Relaxed crystal structures

BaCaMgP2 (Cmc21), relaxed in r2SCAN+rVV10:
{"group": "Cmc2_1", "cell": {"a": 4.34, "b": 17.305, "c": 6.976}, "sites": [["Ba", "4a", 0, 0.1988, 0], ["Ca", "4a", 0, 0.0271, 0.2953], ["Mg", "4a", 0, 0.4078, 0.131], ["P", "4a", 0, 0.1617, 0.5381], ["P", "4a", 0, 0.4469, 0.5028]]}

BaSrMgAs2 (Cmc21), relaxed in r2SCAN+rVV10:
{"group": "Cmc2_1", "cell": {"a": 4.53, "b": 17.522, "c": 7.593}, "sites": [["Ba", "4a", 0, 0.2026, 0], ["Sr", "4a", 0, 0.0322, 0.3169], ["Mg", "4a", 0, 0.4079, 0.1643], ["As", "4a", 0, 0.1644, 0.5801], ["As", "4a", 0, 0.4435, 0.522]]}

Ba2MgP2 (Cmc21), relaxed in r2SCAN+rVV10:
{"group": "Cmc2_1", "cell": {"a": 4.468, "b": 16.895, "c": 8.004}, "sites": [["Ba", "4a", 0, 0.2032, 0], ["Ba", "4a", 0, 0.0445, 0.3274], ["Mg", "4a", 0, 0.4074, 0.1875], ["P", "4a", 0, 0.1674, 0.6176], ["P", "4a", 0, 0.4458, 0.5212]]}
